Relaxed surfaces of AuPb3 (I-42m)

Miller indices refer to the conventional cell with roughly a = 12.0 Å, c = 5.9 Å. A slab's termination, or an adsorbate's site, needn't be the most stable one. Unless it was free, the lattice is the bulk crystal's, which may come from another functional.

A (110) slab (8 Au and 24 Pb atoms), relaxed in r2SCAN+rVV10 with the first 13 atoms held:
32
Lattice="5.9298 0 0 2.9649 8.5111 0 0 0 29.8054" pbc="T T F"
Au 2.965 2.506 11.578
Au 5.93 6.005 11.578
Pb 1.444 0 12.448
Pb 4.486 1.637 14.084
Pb 1.6 3.417 14.084
Pb 4.564 5.094 14.084
Pb 7.451 6.874 14.084
Pb 1.444 0 15.721
Au 2.965 2.506 16.591
Au 5.93 6.005 16.591
Pb 5.93 3.063 17.148
Pb 2.965 5.448 17.148
Pb 4.33 0 17.502
Pb 4.424 0.005 7.317
Au 5.759 2.396 8.375
Au 2.791 6.132 8.38
Pb 2.869 3.133 8.611
Pb 5.835 5.393 8.601
Pb 1.484 0.006 8.909
Pb 4.374 0.002 10.632
Pb 5.917 3.108 11.171
Pb 2.944 5.406 11.173
Pb 1.392 0.053 19.254
Pb 2.955 3.093 19.598
Pb 5.88 5.471 19.551
Au 5.872 2.537 20.045
Au 2.859 6.088 19.988
Pb 4.381 0.011 21.162
Pb 1.48 1.555 22.413
Pb 7.536 5.013 22.433
Pb 4.477 6.752 22.378
Pb 4.541 3.237 22.586

A (110) slab (8 Au and 24 Pb atoms), relaxed in r2SCAN+rVV10:
32
Lattice="5.9298 0 0 2.9649 8.5111 0 0 0 29.7655" pbc="T T F"
Pb 1.377 0.187 7.372
Pb 5.956 5.498 7.515
Pb 3.026 3.356 7.688
Au 3.011 6.22 8.245
Au 5.974 2.667 8.32
Pb 4.351 0.125 8.913
Pb 7.415 5.031 10.515
Pb 1.568 1.587 10.658
Pb 4.548 6.857 10.665
Pb 4.446 3.435 10.756
Pb 7.377 8.386 12.189
Au 2.974 5.852 13.121
Au 5.9 2.329 13.171
Pb 2.928 2.911 13.693
Pb 5.975 5.307 13.69
Pb 4.334 8.34 14.068
Pb 7.299 8.34 15.697
Pb 5.892 2.911 16.072
Pb 3.01 5.307 16.076
Au 2.935 2.329 16.594
Au 5.939 5.852 16.645
Pb 4.412 8.386 17.577
Pb 1.481 3.435 19.009
Pb 4.532 1.587 19.107
Pb 7.513 6.857 19.101
Pb 4.45 5.031 19.25
Pb 1.386 0.125 20.853
Au 3.009 2.667 21.446
Au 5.975 6.22 21.52
Pb 5.991 3.356 22.077
Pb 2.991 5.498 22.251
Pb 4.341 0.187 22.394

A (001) slab (16 Au and 48 Pb atoms), relaxed in r2SCAN+rVV10:
64
Lattice="12.0364 0 0 0 12.0364 0 0 0 26.3571" pbc="T T F"
Pb 10.889 1.148 7.431
Pb 2.151 2.151 7.351
Pb 9.885 9.885 7.351
Pb 1.148 10.889 7.431
Pb 6.104 1.674 8.724
Pb 10.363 5.933 8.724
Pb 1.674 6.104 8.724
Pb 5.933 10.363 8.724
Au 3.583 0.091 8.873
Au 0.091 3.583 8.873
Au 11.946 8.454 8.873
Au 8.454 11.946 8.873
Pb 9.506 2.531 10.078
Pb 7.145 4.891 10.148
Pb 4.891 7.145 10.148
Pb 2.531 9.506 10.078
Pb 3.486 3.486 10.152
Pb 8.55 8.55 10.152
Pb 1.112 1.112 10.278
Pb 10.924 10.924 10.278
Au 6.022 2.502 11.587
Au 2.502 6.022 11.587
Au 9.534 6.015 11.587
Au 6.015 9.534 11.587
Pb 7.677 0.03 11.726
Pb 12.007 4.359 11.726
Pb 0.03 7.677 11.726
Pb 4.359 12.007 11.726
Pb 8.508 3.528 13.079
Pb 4.89 4.89 13.061
Pb 7.147 7.147 13.061
Pb 3.528 8.508 13.079
Pb 10.908 1.129 13.296
Pb 2.49 2.49 13.278
Pb 9.547 9.547 13.278
Pb 1.129 10.908 13.296
Pb 5.989 1.659 14.631
Pb 1.659 5.989 14.631
Pb 10.378 6.048 14.631
Pb 6.048 10.378 14.631
Au 3.516 0.004 14.77
Au 0.004 3.516 14.77
Au 12.033 8.52 14.77
Au 8.52 12.033 14.77
Pb 7.13 4.906 16.079
Pb 4.906 7.13 16.079
Pb 1.127 1.127 16.209
Pb 9.504 2.532 16.205
Pb 2.532 9.504 16.205
Pb 10.909 10.909 16.209
Pb 3.487 3.487 16.279
Pb 8.549 8.549 16.279
Au 6.109 2.436 17.485
Au 9.601 5.927 17.485
Au 2.436 6.109 17.485
Au 5.927 9.601 17.485
Pb 4.345 0.086 17.633
Pb 0.086 4.345 17.633
Pb 11.951 7.692 17.633
Pb 7.692 11.951 17.633
Pb 4.87 4.87 18.926
Pb 7.166 7.166 18.926
Pb 8.17 3.867 19.006
Pb 3.867 8.17 19.006

A (112) slab (16 Au and 48 Pb atoms), relaxed in r2SCAN+rVV10 with the first 26 atoms held:
64
Lattice="9.0127 0 0 0 17.0221 0 0 0 24.9602" pbc="T T F"
Pb 8.512 1.637 10.622
Pb 8.512 15.385 10.622
Pb 8.486 5.094 10.696
Pb 8.486 11.928 10.696
Pb 5.144 3.063 10.978
Pb 5.144 13.959 10.978
Pb 1.071 8.511 11.087
Au 5.671 6.005 11.161
Au 5.671 11.017 11.161
Pb 2.778 0 11.599
Pb 4.361 8.511 12.15
Pb 6.017 0 12.81
Au 1.391 6.005 12.81
Au 1.391 11.017 12.81
Pb 1.918 3.063 12.993
Pb 1.918 13.959 12.993
Pb 7.537 6.874 13.422
Pb 7.537 10.148 13.422
Pb 7.511 3.417 13.496
Pb 7.511 13.605 13.496
Pb 4.169 5.448 13.777
Pb 4.169 11.575 13.777
Pb 0.095 0 13.887
Au 4.695 2.506 13.961
Au 4.695 14.516 13.961
Pb 1.803 8.511 14.399
Pb 3.962 2.926 7.432
Pb 3.962 14.096 7.432
Pb 7.891 0 7.566
Au 3.323 5.756 7.573
Au 3.323 11.266 7.573
Pb 0.441 3.514 7.888
Pb 0.441 13.509 7.888
Pb 0.643 6.85 8.017
Pb 0.643 10.172 8.017
Pb 6.154 5.495 8.202
Pb 6.154 11.527 8.202
Pb 1.955 0 8.298
Au 6.669 2.588 8.456
Au 6.669 14.434 8.456
Pb 3.654 8.511 8.693
Pb 5.082 0 9.213
Pb 6.922 8.511 9.823
Au 2.363 2.493 9.93
Au 2.363 14.529 9.93
Pb 2.871 5.39 10.366
Pb 2.871 11.632 10.366
Pb 3.309 0 15.041
Au 0.535 2.436 15.569
Pb 5.005 8.511 15.57
Au 0.535 14.586 15.569
Pb 0.783 5.354 15.718
Pb 0.783 11.668 15.718
Pb 6.709 1.606 16.116
Pb 6.709 15.417 16.116
Pb 6.456 5.557 16.32
Pb 6.456 11.465 16.32
Pb 3.274 3.165 16.475
Au 3.461 6.163 16.527
Au 3.461 10.859 16.527
Pb 3.274 13.857 16.475
Pb 8.136 8.511 16.553
Pb 0.73 0 17.146
Pb 2.27 8.511 17.661

A (211) slab (24 Au and 72 Pb atoms), relaxed in r2SCAN+rVV10 with the first 36 atoms held:
96
Lattice="12.3107 0 0 4.2844 17.5088 0 0 0 26.2675" pbc="T T F"
Pb 8.792 8.594 11.086
Pb 10.935 17.348 11.086
Pb 8.051 3.017 11.196
Pb 10.193 11.771 11.196
Pb 13.466 5.211 11.636
Pb 15.609 13.966 11.636
Pb 10.08 0.031 11.881
Pb 12.222 8.785 11.881
Pb 6.402 5.738 12.312
Pb 8.544 14.492 12.312
Pb 1.099 1.837 12.393
Pb 3.241 10.592 12.393
Pb 10.193 5.814 12.63
Pb 12.335 14.569 12.63
Au 10.578 2.86 12.927
Au 12.72 11.615 12.927
Pb 3.241 7.409 13.16
Pb 5.383 16.164 13.16
Au 6.017 2.972 13.392
Au 8.159 11.727 13.392
Pb 4.317 0.437 13.567
Pb 6.459 9.191 13.567
Pb 3.298 4.061 14.022
Pb 5.44 12.816 14.022
Au 12.72 6.742 14.101
Au 14.862 15.496 14.101
Pb 7.633 0.603 14.257
Pb 9.776 9.357 14.257
Au 8.159 6.854 14.566
Au 10.301 15.608 14.566
Pb 8.544 3.9 14.863
Pb 10.687 12.654 14.863
Pb 10.935 0.799 15.072
Pb 13.077 9.554 15.072
Pb 12.335 3.977 15.181
Pb 14.477 12.731 15.181
Pb 3.858 1.924 7.494
Pb 6 10.678 7.494
Pb 8.204 7.996 7.872
Pb 10.347 16.751 7.872
Pb 8.701 3.906 7.981
Pb 10.843 12.661 7.981
Pb 5.585 4.879 8.362
Pb 7.727 13.633 8.362
Pb 2.187 4.66 8.458
Pb 4.329 13.414 8.458
Pb 8.991 0.669 8.595
Pb 11.133 9.423 8.595
Au 6.367 2.046 8.943
Au 8.509 10.801 8.943
Pb 11.112 6.245 9.314
Pb 13.254 14.999 9.314
Au 1.771 1.953 9.51
Au 3.913 10.707 9.51
Pb 2.261 8.248 9.698
Pb 4.403 17.002 9.698
Pb 11.369 2.96 9.955
Pb 13.512 11.714 9.955
Au 8.277 5.856 10.061
Pb 5.641 8.349 10.083
Au 10.419 14.61 10.061
Pb 7.783 17.103 10.083
Au 3.91 5.904 10.588
Au 6.052 14.659 10.588
Pb 4.301 2.968 10.867
Pb 6.443 11.722 10.867
Pb 1.922 1.166 15.624
Pb 4.064 9.921 15.624
Pb 5.674 5.766 15.729
Pb 7.816 14.52 15.729
Pb 10.585 6.502 16.372
Pb 12.727 15.257 16.372
Pb 5.388 2.523 16.485
Pb 2.364 6.599 16.51
Pb 7.53 11.277 16.485
Pb 4.506 15.353 16.51
Au 2.56 3.752 16.956
Au 4.703 12.506 16.956
Au 10.396 3.669 17.324
Pb 7.709 8.1 17.274
Au 12.538 12.423 17.324
Pb 9.851 16.855 17.274
Au 4.84 7.895 17.469
Au 6.982 16.65 17.469
Pb 8.548 1.289 17.558
Pb 10.691 10.043 17.558
Pb 7.716 4.527 18.017
Au 12.547 7.782 18.025
Pb 9.858 13.281 18.017
Au 14.689 16.536 18.025
Pb 12.016 1.395 18.247
Pb 14.159 10.15 18.247
Pb 12.729 4.845 18.685
Pb 14.871 13.599 18.685
Pb 2.905 1.646 18.855
Pb 5.047 10.401 18.855

A (101) slab (8 Au and 24 Pb atoms), relaxed in r2SCAN+rVV10 with the first 14 atoms held:
32
Lattice="9.0127 0 0 0.9754 8.9598 0 0 0 24.3454" pbc="T T F"
Pb 2.046 0.281 10.11
Pb 3.868 3.47 10.218
Pb 0.449 3.649 10.806
Au 6.646 2.638 10.963
Au 3.342 6.321 10.963
Pb 6.312 8.908 11.12
Pb 6.12 5.49 11.708
Pb 9.488 6.956 11.816
Au 2.367 2.123 12.529
Pb 8.512 1.106 12.839
Pb 3.753 8.206 13.256
Pb 5.144 2.35 13.623
Pb 2.893 4.86 13.623
Pb 8.486 4.367 13.99
Au 4.327 4.164 7.528
Pb 1.609 2.814 7.778
Pb 4.826 1.202 8.057
Pb 7.192 4.049 8.27
Pb 5.003 6.833 8.408
Pb 1.546 5.97 8.581
Pb 7.959 0.553 9.098
Au 7.721 6.715 9.432
Pb 6.899 7.551 14.56
Au 5.669 4.83 15.104
Pb 0.993 7.429 15.401
Pb 1.606 1.759 15.46
Au 4.297 0.667 15.92
Pb 7.006 2.173 16.224
Au 1.513 4.591 16.191
Pb 4.078 6.897 16.455
Pb 4.018 3.417 17.139
Pb 7.852 5.429 17.071

A (111) slab (20 Au and 60 Pb atoms), relaxed in r2SCAN+rVV10 with the first 32 atoms held:
80
Lattice="13.4178 0 0 -2.6206 13.1594 0 0 0 26.4316" pbc="T T F"
Pb 1.512 5.806 11.006
Pb 1.564 9.726 10.965
Pb 5.399 10.542 11.006
Au 0 3.242 11.324
Au 7.618 12.526 11.324
Pb 2.771 2.147 11.637
Pb 4.999 4.791 11.572
Pb 7.075 7.321 11.572
Pb 9.233 10.023 11.637
Au 6.709 2.263 11.757
Au 9.888 6.138 11.757
Pb 10.647 2.274 11.924
Pb -1.31 8.122 12.075
Pb 2.576 12.858 12.075
Pb -0.91 11.756 12.444
Pb 3.722 7.955 13.006
Pb 8.221 0.301 13.438
Pb 8.273 4.221 13.398
Pb 12.108 5.038 13.438
Au 0.909 7.022 13.757
Au 4.088 10.897 13.757
Pb 0.366 1.817 14.005
Pb 9.087 12.446 14.005
Pb 2.524 4.518 14.069
Pb 6.859 9.802 14.069
Au 3.179 0.633 14.189
Au 10.797 9.918 14.189
Pb 1.317 9.928 14.356
Pb 5.399 2.617 14.508
Pb 9.285 7.354 14.508
Pb 5.799 6.251 14.877
Pb 10.431 2.45 15.438
Pb 1.401 6.117 7.468
Pb 5.072 10.591 7.468
Pb 1.461 9.811 7.644
Pb 6.283 5.854 8.454
Pb 1.253 3.019 8.645
Pb 8.082 11.341 8.645
Pb 11.027 1.962 8.78
Au 3.554 4.875 9.005
Au 6.711 8.722 9.005
Pb 5.125 2.351 9.235
Pb 9.492 7.674 9.235
Pb 3.782 7.906 9.273
Pb -1.623 10.223 9.316
Pb 0.454 12.755 9.316
Au 0.011 7.777 9.366
Au 3.172 11.63 9.366
Pb 8.082 0.375 9.483
Pb 12.008 5.16 9.483
Pb 8.465 4.064 10.043
Pb 13.073 0.283 10.564
Pb -1.112 7.913 15.774
Pb 2.82 12.705 15.774
Pb -0.934 11.776 16.001
Au 7.57 1.628 16.252
Au 10.68 5.417 16.252
Pb 0.111 4.584 16.39
Pb 6.324 12.155 16.39
Pb 2.404 6.934 16.546
Pb 4.467 9.448 16.546
Au 4.174 4.443 16.595
Au 7.256 8.198 16.595
Pb 2.567 2.007 16.87
Pb 7.865 4.556 16.898
Pb 9.331 10.25 16.87
Pb 12.609 0.664 17.124
Pb 1.184 10.038 17.997
Pb 5.468 6.523 18.182
Pb 5.529 2.316 18.345
Pb 9.605 7.285 18.345
Au -1.683 9.428 18.265
Au 1.222 12.968 18.265
Au 0.255 2.78 18.589
Au 8.121 12.366 18.589
Pb 9.024 1.496 18.792
Pb 11.092 4.017 18.792
Pb -0.415 6.851 18.803
Pb 3.997 12.228 18.803
Pb -1.364 12.128 19.24
